Relaxed point defects in WN2 (P6422)

Each is one defect in a periodic cell, named by the atoms that it adds and removes. Nearby atoms may have rearranged, and its site needn't be the most stable one. Unless it was free, the lattice is the bulk crystal's, which may come from another functional.

Nb in place of one W atom (N36NbW17, charge -1), relaxed in r2SCAN:
54
Lattice="8.7116 5.0296 0 0 10.0593 0 0 0 12.7831" pbc="T T T"
W 5.818 5.034 0.003
Nb 2.904 10.066 0
N 4.747 4.002 1.078
N 1.07 6.06 1.071
N 6.893 6.093 1.07
N 1.772 8.962 1.109
N 7.628 9.006 1.067
N 4.016 11.166 1.128
W 1.45 7.524 2.147
W 7.269 7.551 2.13
W 4.368 2.545 2.16
N 0.009 2.111 3.191
N 2.902 2.932 3.231
N 2.925 7.13 3.204
N 0.001 7.923 3.228
N 5.818 7.942 3.201
N 5.819 12.17 3.226
W 1.449 2.519 4.269
W 4.362 7.55 4.261
W 7.261 12.575 4.28
N 1.82 1.06 5.339
N 1.053 3.981 5.32
N 6.88 3.985 5.331
N 4.728 6.085 5.32
N 3.966 9.007 5.325
N 7.617 11.111 5.348
W 5.807 5.039 6.388
W 2.904 10.067 6.393
W 8.707 10.068 6.397
N 6.892 6.08 7.444
N 7.618 9.018 7.443
N 4.733 3.985 7.455
N 1.071 6.081 7.472
N 1.827 9.009 7.451
N 3.985 11.115 7.452
W 7.263 7.548 8.502
W 1.454 7.551 8.521
W 4.367 12.58 8.514
N 8.71 7.143 9.548
N 2.922 2.925 9.565
N 2.895 7.126 9.57
N 0.007 7.941 9.593
N 5.821 7.929 9.568
N 5.812 12.172 9.583
W 1.447 2.537 10.623
W 4.365 7.517 10.634
W 7.261 12.574 10.652
N 1.781 1.094 11.654
N 1.052 3.988 11.706
N 4.738 6.055 11.709
N 4.015 8.951 11.675
N 7.626 11.115 11.71
N 6.881 14.025 11.716
W 8.706 10.063 12.78

Nb in place of one W atom (N36NbW17, charge +1), loosely relaxed in r2SCAN:
54
Lattice="8.7116 5.0296 0 0 10.0593 0 0 0 12.7831" pbc="T T T"
W 5.743 4.937 0.164
N 4.162 10.419 0.447
N 1.471 8.73 0.704
N 4.748 3.506 0.914
N 7.526 8.722 0.929
N 0.939 5.817 1.163
N 6.79 5.791 1.429
W 4.404 11.99 1.836
W 1.278 7.434 2
W 7.207 7.429 2.217
N 2.948 2.34 2.928
N 2.805 7.318 3.041
N 5.792 11.834 3.016
N 8.547 12.935 3.077
N 5.749 7.959 3.228
N 8.699 7.278 3.321
W 1.563 2.529 4.227
W 4.221 7.579 4.202
W 7.185 12.472 4.199
N 6.685 3.915 5.151
N 4.528 6.043 5.188
N 1.339 4.07 5.319
N 1.79 1.128 5.415
N 3.799 8.965 5.367
N 7.968 11.267 5.398
W 5.714 5.1 6.242
W 0.347 5.183 6.477
W 2.865 10.11 6.47
N 6.678 6.336 7.249
N 4.741 4.056 7.406
N 7.882 9.155 7.432
N 4.056 11.164 7.398
N 1.357 6.242 7.748
N 1.914 9.104 7.749
W 7.206 7.703 8.406
W 4.367 2.594 8.469
W 1.626 7.715 8.887
N 8.673 7.105 9.309
N 2.866 2.955 9.465
N 5.79 12.313 9.621
N 0.028 7.98 9.695
N 5.907 8.11 9.722
W 1.337 2.566 10.452
N 2.916 8.09 10.49
W 7.217 12.641 10.732
W 4.706 7.984 11.153
N 1.652 1.106 11.501
N 0.868 3.996 11.533
N 6.856 4.071 11.753
N 7.499 11.175 11.84
N 4.9 6.348 12.044
Nb 2.467 9.576 12.133
N 4.585 9.41 12.436
W 8.551 9.948 12.759

Nb in place of one W atom (N36NbW17, charge +3), loosely relaxed in r2SCAN:
54
Lattice="8.7116 5.0296 0 0 10.0593 0 0 0 12.7831" pbc="T T T"
W 8.543 9.924 0.004
W 5.794 4.95 0.162
N 4.076 10.298 0.326
N 1.484 8.659 0.65
N 4.764 3.559 0.982
N 7.468 8.743 0.97
N 0.932 5.781 1.189
N 6.785 5.821 1.399
W 1.289 7.407 2.005
W 4.413 12.117 1.953
W 7.203 7.458 2.262
N 2.975 2.466 2.992
N 2.818 7.318 3.032
N 5.778 11.908 3.109
N 8.578 12.965 3.084
N 5.751 7.963 3.276
N 8.687 7.325 3.359
W 4.208 7.581 4.235
W 7.23 12.528 4.232
W 1.55 2.576 4.277
N 6.698 3.965 5.158
N 4.506 6.051 5.227
N 1.35 4.109 5.322
N 1.779 1.172 5.441
N 3.777 8.979 5.375
N 7.99 11.319 5.417
W 5.705 5.099 6.259
W 0.346 5.205 6.472
W 2.85 10.128 6.481
N 6.743 6.326 7.209
N 4.757 4.054 7.446
N 7.865 9.156 7.383
N 4.037 11.174 7.431
N 1.364 6.233 7.721
N 1.865 9.117 7.721
W 7.259 7.681 8.333
W 4.376 2.589 8.504
W 1.604 7.703 8.834
N 0.017 2.089 9.248
N 2.897 2.942 9.545
N 5.869 8.047 9.621
N 0.019 7.946 9.693
N 5.803 12.283 9.655
N 2.929 7.977 10.383
W 1.344 2.53 10.466
W 7.229 12.616 10.746
W 4.72 7.905 11.016
N 1.611 1.02 11.474
N 0.83 3.933 11.575
N 6.889 4.078 11.791
N 7.496 11.17 11.863
N 4.924 6.385 11.979
Nb 2.376 9.441 11.996
N 4.591 9.447 12.383

Nb in place of one W atom (N36NbW17, charge +2, atomic moments summing to 0.7 μB), loosely relaxed in r2SCAN:
54
Lattice="8.7116 5.0296 0 0 10.0593 0 0 0 12.7831" pbc="T T T"
W 5.773 4.939 0.169
N 4.096 10.373 0.408
N 1.471 8.704 0.684
N 4.75 3.522 0.95
N 7.511 8.733 0.951
N 0.94 5.808 1.161
N 6.788 5.803 1.414
W 4.4 12.05 1.889
W 1.28 7.424 2.001
W 7.207 7.446 2.238
N 2.957 2.389 2.958
N 2.808 7.319 3.036
N 5.775 11.851 3.055
N 8.551 12.934 3.075
N 5.749 7.97 3.239
N 8.692 7.3 3.342
W 4.216 7.583 4.212
W 7.196 12.489 4.212
W 1.554 2.55 4.258
N 6.69 3.935 5.147
N 4.527 6.049 5.196
N 1.339 4.086 5.329
N 1.783 1.149 5.434
N 3.788 8.971 5.368
N 7.97 11.288 5.409
W 5.714 5.102 6.243
W 0.341 5.196 6.482
W 2.863 10.118 6.477
N 6.701 6.338 7.238
N 4.749 4.057 7.408
N 7.868 9.16 7.417
N 4.055 11.171 7.406
N 1.354 6.238 7.746
N 1.912 9.108 7.747
W 7.219 7.699 8.378
W 4.377 2.596 8.476
W 1.626 7.71 8.873
N 8.692 7.124 9.282
N 2.884 2.953 9.49
N 5.808 12.311 9.621
N 0.035 7.981 9.703
N 5.886 8.089 9.694
W 1.345 2.549 10.45
N 2.926 8.04 10.452
W 7.23 12.63 10.733
W 4.724 7.945 11.114
N 1.635 1.061 11.47
N 0.866 3.958 11.561
N 6.871 4.063 11.785
N 7.506 11.161 11.825
N 4.916 6.351 12.004
Nb 2.417 9.507 12.061
N 4.567 9.429 12.411
W 8.556 9.936 12.765

O in place of one N atom (N71OW36, charge +1), relaxed in r2SCAN:
108
Lattice="11.6154 0 -6.3915 -5.8077 10.0593 -6.3915 5.8077 10.0593 6.3915" pbc="T T T"
W 7.26 7.552 -10.653
N 5.806 7.95 -9.589
O 5.817 12.113 -9.595
N 8.716 12.983 -9.549
W 4.357 7.553 -8.519
W 7.281 12.577 -8.51
N 6.882 3.978 -7.45
N 10.54 6.084 -7.452
N -1.829 9.011 -7.452
N 3.979 9.017 -7.461
N 1.832 11.129 -7.462
N 6.885 14.025 -7.485
N 10.541 16.15 -7.458
N 4.731 6.098 -7.449
N 9.793 9.007 -7.449
N 7.664 11.165 -7.435
W 5.806 5.037 -6.389
W 11.609 5.035 -6.39
W -2.901 10.067 -6.388
W 2.902 10.066 -6.392
W 8.734 10.061 -6.374
W 5.81 15.094 -6.393
N 9.748 1.104 -5.341
N 4.739 3.975 -5.322
N 10.538 3.958 -5.304
N 1.071 6.091 -5.326
N 6.879 6.093 -5.322
N -3.974 9.014 -5.321
N 1.837 9.004 -5.328
N 7.656 9.009 -5.325
N -1.837 11.13 -5.315
N 3.975 11.124 -5.329
N 9.807 11.105 -5.317
N 4.747 14.033 -5.337
N 10.549 14.031 -5.333
N 6.875 16.143 -5.327
W 4.351 2.522 -4.258
W 10.148 2.515 -4.271
W 1.455 7.546 -4.261
W 7.265 7.547 -4.257
W 13.066 7.547 -4.261
W -1.439 12.578 -4.253
W 4.362 12.578 -4.263
W 10.168 12.581 -4.262
W 7.257 17.606 -4.26
N 5.808 2.121 -3.186
N 2.902 2.922 -3.193
N 8.72 2.923 -3.223
N 14.516 7.147 -3.195
N -2.901 7.163 -3.192
N 2.908 7.153 -3.196
N 8.718 7.15 -3.195
N 0.002 7.94 -3.192
N 5.811 7.941 -3.197
N 11.616 7.95 -3.195
N 0.012 12.179 -3.208
N 5.812 12.181 -3.201
N 11.618 12.195 -3.195
N 2.911 12.982 -3.197
N 8.714 12.974 -3.199
N 14.52 12.97 -3.192
N 2.902 17.214 -3.191
N 8.711 17.223 -3.199
N 5.804 17.997 -3.2
W 1.451 2.522 -2.124
W 7.255 2.519 -2.134
W -1.449 7.548 -2.129
W 4.359 7.547 -2.128
W 10.167 7.55 -2.126
W 1.464 12.582 -2.13
W 7.263 12.577 -2.131
W 13.067 12.582 -2.127
W 4.354 17.607 -2.125
N 1.828 1.071 -1.051
N 1.068 3.983 -1.056
N 6.883 3.971 -1.067
N 4.732 6.087 -1.059
N 10.542 6.083 -1.061
N 3.98 9.005 -1.064
N 9.788 9.003 -1.059
N 15.579 9.01 -1.065
N 1.836 11.128 -1.061
N 7.639 11.119 -1.064
N 13.417 11.105 -1.07
N 1.077 14.038 -1.068
N 6.88 14.033 -1.066
N 4.729 16.149 -1.061
W 5.809 5.033 0
W 2.907 10.063 0.001
W 8.711 10.064 0.002
W 14.494 10.059 -0.017
W 0.003 15.095 -0.003
W 5.808 15.092 0
N 4.743 3.967 1.069
N 1.061 6.08 1.072
N 6.879 6.091 1.061
N 1.835 8.996 1.061
N 7.645 9.002 1.067
N 13.439 9.003 1.058
N 3.975 11.118 1.069
N 9.778 11.127 1.07
N 4.744 14.028 1.067
N 1.071 16.155 1.065
W 7.259 7.547 2.131
W 4.358 12.575 2.134
N 5.803 7.942 3.195
N 5.812 12.182 3.203
W 4.353 7.546 4.259

One interstitial H atom (HN36W18, charge +1), loosely relaxed in r2SCAN:
55
Lattice="8.7116 5.0296 0 0 10.0593 0 0 0 12.7831" pbc="T T T"
W 0.059 5.07 0.21
N 4.661 3.996 0.857
N 4.099 11.109 0.883
N 6.685 6.247 1.003
N 1.903 9.09 1.131
N 1.184 6.164 1.175
N 7.83 9.001 1.405
W 4.365 2.534 1.953
W 7.257 7.464 2.216
W 1.513 7.656 2.216
N 2.868 2.826 3.015
N 5.828 12.323 3.036
H 0.02 0.545 3.178
N 0.025 1.583 3.168
N 0.025 8.102 3.23
N 2.941 7.298 3.334
N 5.907 7.837 3.407
W 1.48 2.438 4.157
W 7.22 12.681 4.199
W 4.385 7.574 4.44
N 0.873 3.962 4.97
N 7.52 11.189 5.247
N 6.785 4.054 5.271
N 2.006 1.219 5.386
N 4.617 6.106 5.536
N 4.052 9.055 5.5
W 8.645 10.067 6.183
W 5.792 5.034 6.484
W 2.909 10.085 6.515
N 1.062 6.047 7.232
N 7.642 8.985 7.281
N 1.689 9.005 7.389
N 6.917 6.068 7.521
N 4.855 3.863 7.562
N 3.88 11.058 7.726
W 1.408 7.463 8.385
W 7.277 7.617 8.471
W 4.376 12.554 8.7
N 2.948 7.093 9.32
N 5.799 8.058 9.49
N 0.011 2.312 9.587
N 0.01 7.688 9.581
N 2.938 3.032 9.723
N 5.784 12.106 9.811
W 4.325 7.543 10.47
W 1.44 2.612 10.72
W 7.307 12.513 10.76
N 4.769 6.054 11.477
N 3.812 8.925 11.579
N 1.777 1.088 11.714
N 6.98 14.076 11.709
N 1.052 4.004 11.875
N 7.65 11.137 11.96
W 5.781 5.067 12.643
W 2.904 10.074 12.706

One interstitial H atom (HN36W18, charge -1), loosely relaxed in r2SCAN:
55
Lattice="8.7116 5.0296 0 0 10.0593 0 0 0 12.7831" pbc="T T T"
W 8.519 9.929 0.041
W 2.885 10.051 0.025
W 5.902 5.066 0.069
N 6.974 9.123 0.692
N 1.791 8.865 0.924
N 7.087 6.15 1.025
N 3.877 11.149 1.15
N 4.915 3.982 1.199
N 0.85 5.98 1.19
H 0.314 3.476 1.33
W 7.42 7.723 1.916
W 1.464 7.457 2.099
W 4.444 12.554 2.21
N 3.044 7.13 3.023
N 5.993 7.937 3.125
N 0.122 2.313 3.192
N 5.931 12.039 3.202
N 3.059 2.916 3.344
N 0.125 7.945 3.282
W 4.486 7.555 4.115
W 1.517 2.517 4.317
W 7.349 12.528 4.286
N 4.798 6.091 5.214
N 4.044 8.997 5.194
N 1.815 10.999 5.284
N 6.868 13.979 5.317
N 7.771 11.117 5.399
N 1.135 3.909 5.485
W 5.77 5 6.333
W 2.945 9.988 6.312
W 0.041 4.976 6.5
N 4.655 3.942 7.367
N 1.938 8.836 7.355
N 3.929 11.092 7.438
N 6.802 6.039 7.454
N 7.585 8.949 7.472
N 1.092 5.962 7.659
W 7.259 7.469 8.525
W 4.342 12.561 8.488
W 1.507 7.516 8.562
N 0.057 1.977 9.476
N 0.028 8.051 9.528
N 5.846 12.199 9.508
N 2.933 2.907 9.617
N 2.938 7.181 9.694
N 5.87 7.846 9.682
W 1.428 2.464 10.619
W 7.294 12.629 10.594
W 4.397 7.558 10.756
N 7.801 11.223 11.645
N 0.853 3.846 11.679
N 6.851 4.006 11.691
N 4.037 9.072 11.749
N 1.824 11.093 11.718
N 4.74 6.128 11.883
